Relaxed surfaces of Ru2Pd (P-3m1)

Miller indices refer to the conventional cell with roughly a = 2.7 Å, c = 13.1 Å. A slab's termination, or an adsorbate's site, needn't be the most stable one. Unless it was free, the lattice is the bulk crystal's, which may come from another functional.

A (0001) slab (2 Pd and 4 Ru atoms), relaxed in RPBE:
6
Lattice="2.7534 0 0 -1.3767 2.3845 0 0 0 25.3082" pbc="T T F"
Pd 1.377 0.795 7.213
Ru 0 1.59 9.489
Ru 1.377 0.795 11.579
Ru 0 1.59 13.729
Ru 1.377 0.795 15.819
Pd 0 1.59 18.096

A (0001) slab with OH added as an adsorbate (1 H, 1 O, 8 Pd and 16 Ru atoms), relaxed in RPBE with the first 16 atoms held:
26
Lattice="5.5068 0 0 -2.7534 4.769 0 0 0 25.3082" pbc="T T F"
Pd 1.377 0.795 5.963
Pd 4.13 0.795 5.963
Pd 0 3.179 5.963
Pd 2.753 3.179 5.963
Ru 0 1.59 8.239
Ru 2.753 1.59 8.239
Ru -1.377 3.974 8.239
Ru 1.377 3.974 8.239
Ru 1.377 0.795 10.329
Ru 4.13 0.795 10.329
Ru 0 3.179 10.329
Ru 2.753 3.179 10.329
Ru 0 1.59 12.479
Ru 2.753 1.59 12.479
Ru -1.377 3.974 12.479
Ru 1.377 3.974 12.479
Ru 1.373 0.793 14.56
Ru 4.124 0.792 14.554
Ru 0 3.179 14.649
Ru 2.748 3.176 14.554
Pd 2.788 1.61 16.807
Pd 1.385 3.979 16.808
Pd 0.032 1.608 16.875
Pd -1.345 3.993 16.875
O 0.423 0.245 18.575
H 1.116 0.642 19.135

A (0001) slab with OH added as an adsorbate (1 H, 1 O, 8 Pd and 16 Ru atoms), relaxed in RPBE with the first 16 atoms held:
26
Lattice="5.5068 0 0 -2.7534 4.769 0 0 0 25.3082" pbc="T T F"
Pd 1.377 0.795 5.963
Pd 4.13 0.795 5.963
Pd 0 3.179 5.963
Pd 2.753 3.179 5.963
Ru 0 1.59 8.239
Ru 2.753 1.59 8.239
Ru -1.377 3.974 8.239
Ru 1.377 3.974 8.239
Ru 1.377 0.795 10.329
Ru 4.13 0.795 10.329
Ru 0 3.179 10.329
Ru 2.753 3.179 10.329
Ru 0 1.59 12.479
Ru 2.753 1.59 12.479
Ru -1.377 3.974 12.479
Ru 1.377 3.974 12.479
Ru 1.376 0.794 14.553
Ru 4.131 0.794 14.553
Ru 2.754 3.18 14.553
Ru 0 3.179 14.683
Pd 2.754 1.59 16.809
Pd 0 1.61 16.851
Pd -1.359 3.964 16.851
Pd 1.359 3.964 16.851
O 0 0 18.42
H 5.506 0 19.39

A (0001) slab with OH added as an adsorbate (1 H, 1 O, 8 Pd and 16 Ru atoms), relaxed in RPBE with the first 16 atoms held:
26
Lattice="5.5068 0 0 -2.7534 4.769 0 0 0 25.3082" pbc="T T F"
Pd 1.377 0.795 5.963
Pd 4.13 0.795 5.963
Pd 0 3.179 5.963
Pd 2.753 3.179 5.963
Ru 0 1.59 8.239
Ru 2.753 1.59 8.239
Ru -1.377 3.974 8.239
Ru 1.377 3.974 8.239
Ru 1.377 0.795 10.329
Ru 4.13 0.795 10.329
Ru 0 3.179 10.329
Ru 2.753 3.179 10.329
Ru 0 1.59 12.479
Ru 2.753 1.59 12.479
Ru -1.377 3.974 12.479
Ru 1.377 3.974 12.479
Ru 1.377 0.795 14.541
Ru 4.13 0.802 14.591
Ru -0.006 3.176 14.591
Ru 2.76 3.176 14.591
Pd -0.004 1.592 16.846
Pd 2.757 1.592 16.846
Pd -1.377 3.97 16.846
Pd 1.377 3.974 16.811
O 1.377 0.795 18.477
H 1.377 0.795 19.449

A (0001) slab with OH added as an adsorbate (1 H, 1 O, 8 Pd and 16 Ru atoms), relaxed in RPBE with the first 16 atoms held:
26
Lattice="5.5068 0 0 -2.7534 4.769 0 0 0 25.3082" pbc="T T F"
Pd 1.377 0.795 5.963
Pd 4.13 0.795 5.963
Pd 0 3.179 5.963
Pd 2.753 3.179 5.963
Ru 0 1.59 8.239
Ru 2.753 1.59 8.239
Ru -1.377 3.974 8.239
Ru 1.377 3.974 8.239
Ru 1.377 0.795 10.329
Ru 4.13 0.795 10.329
Ru 0 3.179 10.329
Ru 2.753 3.179 10.329
Ru 0 1.59 12.479
Ru 2.753 1.59 12.479
Ru -1.377 3.974 12.479
Ru 1.377 3.974 12.479
Ru 1.402 0.777 14.58
Ru 4.105 0.777 14.58
Ru 0 3.207 14.57
Ru 2.753 3.175 14.564
Pd -1.371 3.953 16.836
Pd 1.371 3.953 16.836
Pd 0 1.562 16.859
Pd 2.753 1.567 16.85
O 0 1.357 18.869
H 0 2.241 19.281
